Relaxed crystal structures

CrRhMoO6 (P42nm), relaxed in r2SCAN+U:
{"group": "P4_2nm", "cell": {"a": 4.602, "c": 8.947}, "sites": [["Mo", "2a", 0, 0, 0], ["Rh", "2a", 0, 0, 0.3316], ["Cr", "2a", 0, 0, 0.6649], ["O", "4c", 0.3007, 0.3007, 0.002], ["O", "4c", 0.3076, 0.3076, 0.3386], ["O", "4c", 0.2995, 0.2995, 0.6553]]}

V2Mo2O11 (C2), relaxed in r2SCAN+U:
{"group": "C2", "cell": {"a": 26.057, "b": 3.719, "c": 4.165, "beta": 90.08}, "sites": [["V", "4c", 0.207, 0.005, 0.8955], ["Mo", "4c", 0.0707, 0.068, 0.0904], ["O", "2a", 0, 1.0158, 0], ["O", "4c", 0.0701, 1.0509, 0.4982], ["O", "4c", 0.1414, 1.013, 0.0036], ["O", "4c", 0.2056, 0.0056, 0.5168], ["O", "4c", 0.2797, 0.0072, 0.0123], ["O", "4c", 0.4287, 1.0351, -0.0044]]}

Nb2Mo3O14 (P21/m), relaxed in r2SCAN+U:
{"group": "P2_1/m", "cell": {"a": 5.529, "b": 34.812, "c": 5.524, "beta": 91.62}, "sites": [["Mo", "2e", 0.1119, 0.25, 0.2149], ["Mo", "2e", 0.6273, 0.25, 0.7155], ["Mo", "4f", 0.2095, 0.1447, 0.1207], ["Mo", "4f", 0.7106, 0.145, 0.6361], ["Nb", "4f", 0.0916, 0.038, 0.1585], ["Nb", "4f", 0.5915, 0.0382, 0.6572], ["O", "2e", 0.425, 0.25, 0.946], ["O", "2e", 0.8461, 0.25, 0.37], ["O", "2e", 0.3295, 0.25, 0.4474], ["O", "2e", 0.9045, 0.25, 0.8733], ["O", "4f", 0.3659, 0.1443, 0.8557], ["O", "4f", 0.94, 0.1458, 0.4327], ["O", "4f", 0.4401, 0.1443, 0.3401], ["O", "4f", 0.8687, 0.1448, 0.913], ["O", "4f", 0.1329, 0.1974, 0.1361], ["O", "4f", 0.6226, 0.1974, 0.6326], ["O", "4f", 0.1244, 0.0922, 0.1399], ["O", "4f", 0.6313, 0.0921, 0.6284], ["O", "4f", 0.3649, 0.0384, 0.8797], ["O", "4f", 0.8683, 0.0369, 0.3834], ["O", "4f", 0.3733, 0.0238, 0.3765], ["O", "4f", 0.8694, 0.0239, 0.8802]]}

V2Mo2O11 (P1), relaxed in r2SCAN+U:
{"group": "P1", "cell": {"a": 5.511, "b": 5.511, "c": 13.182, "alpha": 95.44, "beta": 95.37, "gamma": 95.64}, "sites": [["V", "1a", 0, 0, 0], ["V", "1a", 0.1041, 0.3081, 0.8259], ["V", "1a", 0.4988, 0.4999, 0.0003], ["V", "1a", 0.6039, 0.8087, 0.8265], ["Mo", "1a", 0.1078, 0.1126, 0.5533], ["Mo", "1a", 0.4405, 0.6398, 0.2731], ["Mo", "1a", 0.5888, 0.6041, 0.5544], ["Mo", "1a", 0.9312, 0.1203, 0.2719], ["O", "1a", 0.0368, 0.1527, 0.4136], ["O", "1a", 0.1187, 0.2162, 0.6946], ["O", "1a", 0.1932, 0.8064, 0.0016], ["O", "1a", 0.1949, 0.2883, 0.9724], ["O", "1a", 0.2, 0.4037, 0.2726], ["O", "1a", 0.2877, 0.4573, 0.5553], ["O", "1a", 0.2904, 0.8961, 0.2764], ["O", "1a", 0.3626, 0.9609, 0.5499], ["O", "1a", 0.4065, 0.5174, 0.8533], ["O", "1a", 0.4093, 0.0008, 0.8249], ["O", "1a", 0.4716, 0.5788, 0.1318], ["O", "1a", 0.5526, 0.6405, 0.4129], ["O", "1a", 0.6189, 0.7226, 0.6948], ["O", "1a", 0.6925, 0.307, 0.0029], ["O", "1a", 0.694, 0.296, 0.2705], ["O", "1a", 0.6954, 0.7881, 0.9735], ["O", "1a", 0.7651, 0.3676, 0.5559], ["O", "1a", 0.7839, 0.8185, 0.2701], ["O", "1a", 0.8724, 0.8725, 0.5549], ["O", "1a", 0.9053, 0.0182, 0.8537], ["O", "1a", 0.9102, 0.5009, 0.8235], ["O", "1a", 0.9807, 0.0824, 0.1317]]}

V2Mo2O11 (P1), relaxed in r2SCANh:
{"group": "P1", "cell": {"a": 5.522, "b": 5.521, "c": 13.092, "alpha": 95.4, "beta": 95.41, "gamma": 96.1}, "sites": [["V", "1a", 0, 0, 0], ["V", "1a", 0.103, 0.3091, 0.8262], ["V", "1a", 0.4991, 0.4997, 0.0002], ["V", "1a", 0.6032, 0.8095, 0.8266], ["Mo", "1a", 0.1074, 0.1092, 0.5534], ["Mo", "1a", 0.4362, 0.6402, 0.2731], ["Mo", "1a", 0.5874, 0.6012, 0.5544], ["Mo", "1a", 0.9274, 0.1199, 0.272], ["O", "1a", 0.0378, 0.1528, 0.4136], ["O", "1a", 0.1176, 0.2163, 0.6947], ["O", "1a", 0.1905, 0.8092, 0.0021], ["O", "1a", 0.1952, 0.288, 0.9724], ["O", "1a", 0.1993, 0.4031, 0.2725], ["O", "1a", 0.2885, 0.4549, 0.5555], ["O", "1a", 0.2869, 0.8927, 0.2759], ["O", "1a", 0.3586, 0.9586, 0.5505], ["O", "1a", 0.4052, 0.5184, 0.8532], ["O", "1a", 0.4112, -0.0012, 0.8245], ["O", "1a", 0.4714, 0.5789, 0.1317], ["O", "1a", 0.5511, 0.6418, 0.4129], ["O", "1a", 0.6199, 0.7221, 0.6949], ["O", "1a", 0.6901, 0.3095, 0.0028], ["O", "1a", 0.6941, 0.2944, 0.2711], ["O", "1a", 0.6953, 0.788, 0.9735], ["O", "1a", 0.7623, 0.3683, 0.5554], ["O", "1a", 0.7805, 0.8203, 0.2702], ["O", "1a", 0.8709, 0.8727, 0.5547], ["O", "1a", 0.9044, 0.0189, 0.8538], ["O", "1a", 0.9118, 0.4992, 0.8236], ["O", "1a", 0.9788, 0.0836, 0.1316]]}

Sr2RhMoO6 (I4/m), relaxed in r2SCAN+U:
{"group": "I4/m", "cell": {"a": 5.614, "c": 7.838}, "sites": [["Mo", "2a", 0, 0, 0], ["Rh", "2b", 0, 0, 0.5], ["Sr", "4d", 0, 0.5, 0.25], ["O", "4e", 0, 0, 0.243], ["O", "8h", 0.2938, 0.2002, 0]]}

V2Mo2O11 (R-3m), relaxed in r2SCAN+U:
{"group": "R-3m", "cell": {"a": 5.475, "c": 24.52}, "sites": [["V", "6c", 0, 0, 0.3855], ["Mo", "6c", 0, 0, 0.1232], ["O", "6c", 0, 0, 0.3206], ["O", "9d", 0.5, 0, 0.5], ["O", "18h", 0.1608, 0.8392, 0.0779]]}

V2Mo2O11 (C2), relaxed in r2SCAN+U:
{"group": "C2", "cell": {"a": 9.495, "b": 5.502, "c": 8.836, "beta": 109.77}, "sites": [["V", "4c", 0.1101, 0, 0.3347], ["Mo", "4c", 0.1193, 0.4702, 0.8645], ["O", "2a", 0, 0.4807, 0], ["O", "4c", 0.0057, 0.7731, 0.7674], ["O", "4c", 0.0079, 0.284, 0.2909], ["O", "4c", 0.1715, 0.9505, 0.5227], ["O", "4c", 0.2367, 0.2419, 0.9789], ["O", "4c", 0.2405, 0.5339, 0.7403]]}

V2Mo2O11 (Pmn21), relaxed in r2SCAN+U:
{"group": "Pmn2_1", "cell": {"a": 26.176, "b": 4.128, "c": 3.725}, "sites": [["Mo", "4b", 0.0707, 0.9129, 0.068], ["V", "4b", 0.2071, 0.8963, -0.0007], ["O", "2a", 0, -0.0055, 0.0091], ["O", "4b", 0.0704, 0.5014, 0.0509], ["O", "4b", 0.0713, 0.9986, 0.5329], ["O", "4b", 0.1414, 0.9977, 0.0062], ["O", "4b", 0.2061, 0.5142, -0.0002], ["O", "4b", 0.2202, 0.988, 0.5011]]}

V2Mo2O11 (P1), relaxed in r2SCAN+U:
{"group": "P1", "cell": {"a": 13.803, "b": 3.644, "c": 4.021, "alpha": 89.54, "beta": 89.38, "gamma": 97.65}, "sites": [["Mo", "1a", 0, 0, 0.08], ["Mo", "1a", 0.2852, 0.1424, 0.9145], ["V", "1a", 0.5552, 0.3393, 0.0484], ["V", "1a", 0.8114, 0.4049, 0.8894], ["O", "1a", -0.003, -0.0024, 0.5038], ["O", "1a", 0.9689, 0.4847, -0.0114], ["O", "1a", 0.1249, 0.063, -0.005], ["O", "1a", 0.2733, 0.1379, 0.4895], ["O", "1a", 0.2606, 0.6306, 1.0028], ["O", "1a", 0.4106, 0.2094, -0.0343], ["O", "1a", 0.5498, 0.3067, 0.4445], ["O", "1a", 0.5509, 0.7878, -0.038], ["O", "1a", 0.6914, 0.3504, -0.0319], ["O", "1a", 0.8216, 0.411, 0.4923], ["O", "1a", 0.8501, 0.9247, 0.9815]]}
